Relaxed surfaces of LiMgP (F-43m)

Miller indices refer to the conventional cell with roughly a = 6.0 Å. A slab's termination, or an adsorbate's site, needn't be the most stable one. Unless it was free, the lattice is the bulk crystal's, which may come from another functional.

A (311) slab (18 Li, 18 Mg and 18 P atoms), relaxed in r2SCAN with the first 26 atoms held:
54
Lattice="7.3429 0 0 2.4476 8.1179 0 0 0 30.5892" pbc="T T F"
Li 3.671 3.321 11.679
Li 4.895 7.38 11.679
P 4.895 0.738 12.583
P 6.119 4.797 12.583
Mg 2.448 1.476 13.035
Mg 3.671 5.535 13.035
Li 7.343 2.214 13.487
Li 8.567 6.273 13.487
P 2.448 3.69 14.391
P 3.671 7.749 14.391
Mg 6.119 0.369 14.843
Mg 7.343 4.428 14.843
Li 3.671 1.107 15.295
Li 4.895 5.166 15.295
P 6.119 2.583 16.198
P 7.343 6.642 16.198
Mg 3.671 3.321 16.65
Mg 4.895 7.38 16.65
Li 0 0 17.102
Li 1.224 4.059 17.102
P 2.448 1.476 18.006
P 3.671 5.535 18.006
Mg 7.343 2.214 18.458
Mg 8.567 6.273 18.458
Li 4.895 2.952 18.91
Li 6.119 7.011 18.91
Li 4.383 6.869 6.969
P 9.641 8.079 7.195
Li 7.139 2.389 7.724
Mg 5.006 0.669 8.065
Li 8.432 6.147 8.166
P 4.914 2.987 8.833
P 5.974 7.07 8.967
Mg 2.476 3.411 9.23
Mg 3.468 7.964 9.364
Mg 5.139 5.075 10.018
P 2.58 5.738 10.721
P 1.279 1.871 10.881
Mg 6.131 2.248 10.954
Mg 7.543 6.894 10.99
Li 8.402 4.093 11.851
Li 2.352 3.827 19.525
Li 3.589 7.704 19.517
P 6.06 0.387 19.61
P 7.235 4.446 19.621
Mg 3.615 1.125 20.421
Mg 4.856 5.195 20.613
P 3.446 3.336 21.616
P 4.867 7.459 21.632
Mg 7.429 0.383 21.883
Mg 8.195 3.515 21.867
Li 4.224 1.286 23.094
P 6.646 2.215 23.334
Li 5.054 4.009 23.354

A (100) slab (10 Li, 10 Mg and 10 P atoms), relaxed in r2SCAN with the first 16 atoms held:
30
Lattice="5.9954 0 0 0 5.9954 0 0 0 29.3086" pbc="T T F"
Li 0 0 11.657
P 2.998 0 11.657
P 0 2.998 11.657
Li 2.998 2.998 11.657
Mg 4.497 1.499 13.155
Mg 1.499 4.497 13.155
P 0 0 14.654
Li 2.998 0 14.654
Li 0 2.998 14.654
P 2.998 2.998 14.654
Mg 1.499 1.499 16.153
Mg 4.497 4.497 16.153
Li 0 0 17.652
P 2.998 0 17.652
P 0 2.998 17.652
Li 2.998 2.998 17.652
Li 3.546 0.548 8.096
Li 5.448 2.45 8.096
P 5.941 0.054 8.717
P 3.052 2.944 8.717
Mg 1.499 4.497 9.732
Mg 1.499 1.499 10.04
Mg 4.497 4.497 10.04
Mg 4.497 1.499 19.269
Mg 1.499 4.497 19.269
Mg 1.499 1.499 19.577
P 3.052 3.052 20.591
P 5.941 5.941 20.591
Li 5.448 3.546 21.212
Li 3.546 5.447 21.212

A (311) slab (9 Li, 9 Mg and 9 P atoms), relaxed in r2SCAN with the first 11 atoms held:
27
Lattice="4.2394 0 0 -2.1197 7.0303 0 0 0 29.6854" pbc="T T F"
Li 0 2.556 11.679
P 2.12 4.474 12.583
Mg 2.12 1.917 13.035
Li 0 6.391 13.487
P 0 1.278 14.391
Mg 2.12 5.752 14.843
Li 2.12 3.196 15.295
P 0 5.113 16.198
Mg 0 2.556 16.65
Li 0 0 17.102
P 2.12 1.917 18.006
Li 0 6.749 6.09
P 2.12 6.548 7.188
Mg 2.12 4.341 8.254
Mg 0 0.94 9.205
P 0 3.438 9.173
P 2.12 0.597 10.955
Mg 0 5.101 10.985
Li 2.12 6.886 11.993
Mg 0 5.9 18.537
Li 0 1.492 19.296
P 2.12 6.04 19.921
Mg 2.12 3.534 20.107
Li 2.12 0.775 20.447
P 0 2.524 21.553
Mg 0 0.057 22.23
Li 2.12 2.6 22.882

A (210) slab (10 Li, 10 Mg and 10 P atoms), relaxed in r2SCAN with the first 12 atoms held:
30
Lattice="5.9954 0 0 -2.9977 6.7031 0 0 0 27.0559" pbc="T T F"
P 0 5.362 11.182
Li 2.998 5.362 11.182
Mg -1.499 3.352 11.852
P 0 1.341 12.522
Li 2.998 1.341 12.522
Mg 1.499 6.033 13.193
Li 0 4.022 13.863
P 2.998 4.022 13.863
Mg 1.499 2.011 14.533
Li 0 0 15.204
P 2.998 0 15.204
Mg -1.499 4.692 15.874
Li -1.184 6.194 6.879
P -0.296 3.945 7.149
Li 3.36 4.112 7.721
Mg 5.019 1.999 8.536
P 2.984 6.429 8.553
Mg 1.113 4.74 9.017
P 2.941 2.77 9.949
Mg 1.657 0.619 10.14
Li 1.32 3.28 11.623
Li 1.497 4.663 15.976
P -0.01 2.716 16.529
Li 1.519 0.9 17.247
Mg 4.37 0.753 17.385
P 3.034 5.471 17.822
Li 4.384 3.332 18.522
Mg 1.494 3.481 18.548
P 2.919 1.565 19.263
Mg -1.084 6.085 19.47

A (211) slab (20 Li, 20 Mg and 20 P atoms), relaxed in r2SCAN with the first 18 atoms held:
60
Lattice="8.4788 0 0 4.2394 10.3844 0 0 0 26.5581" pbc="T T F"
P 2.12 0 12.055
P 6.359 0 12.055
Mg 2.12 2.596 12.055
Mg 6.359 2.596 12.055
Li 2.12 5.192 12.055
Li 6.359 5.192 12.055
P 4.239 3.461 13.279
P 8.479 3.461 13.279
Mg 4.239 6.058 13.279
Mg 8.479 6.058 13.279
Li 4.239 8.654 13.279
Li 8.479 8.654 13.279
Li 2.12 1.731 14.503
Li 6.359 1.731 14.503
P 6.359 6.923 14.503
P 10.599 6.923 14.503
Mg 6.359 9.519 14.503
Mg 10.599 9.519 14.503
P 6.359 6.766 7.086
Mg 6.359 9.175 7.517
Li 10.599 10.302 7.593
Li 4.943 4.955 7.702
Li 7.776 4.955 7.702
P 0.115 0.15 8.293
P 4.125 0.15 8.293
Mg 4.332 2.447 9.189
Mg 8.387 2.447 9.189
Li 2.12 0.841 9.454
Mg 6.359 6.454 9.531
P 2.12 3.678 9.681
P 6.359 3.796 9.687
Mg 10.599 6.23 9.778
Mg 4.022 9.484 10.468
Mg 8.697 9.484 10.468
P 4.249 7.007 10.997
P 8.469 7.007 10.997
Li 6.359 7.917 11.908
Li 4.242 0.932 13.022
Li 8.476 0.932 13.022
P 0.065 0.142 15.717
P 4.174 0.142 15.717
Mg 4.232 2.884 15.694
Mg 8.487 2.884 15.694
Li 3.56 5.609 16.03
Li 9.159 5.609 16.03
Li 10.599 7.583 16.743
P 6.359 3.39 16.82
Mg 6.359 5.817 16.882
Li 6.359 8.395 16.861
P 2.12 3.483 17.092
Li 0.766 1.548 17.773
Li 3.474 1.548 17.773
P 4.294 6.909 18.114
P 8.424 6.909 18.114
Mg 8.976 9.356 18.08
Mg 12.221 9.356 18.08
Mg 10.599 5.584 18.578
Mg 6.359 1.958 18.693
Li 6.359 7.027 19.496
P 10.599 10.244 19.741
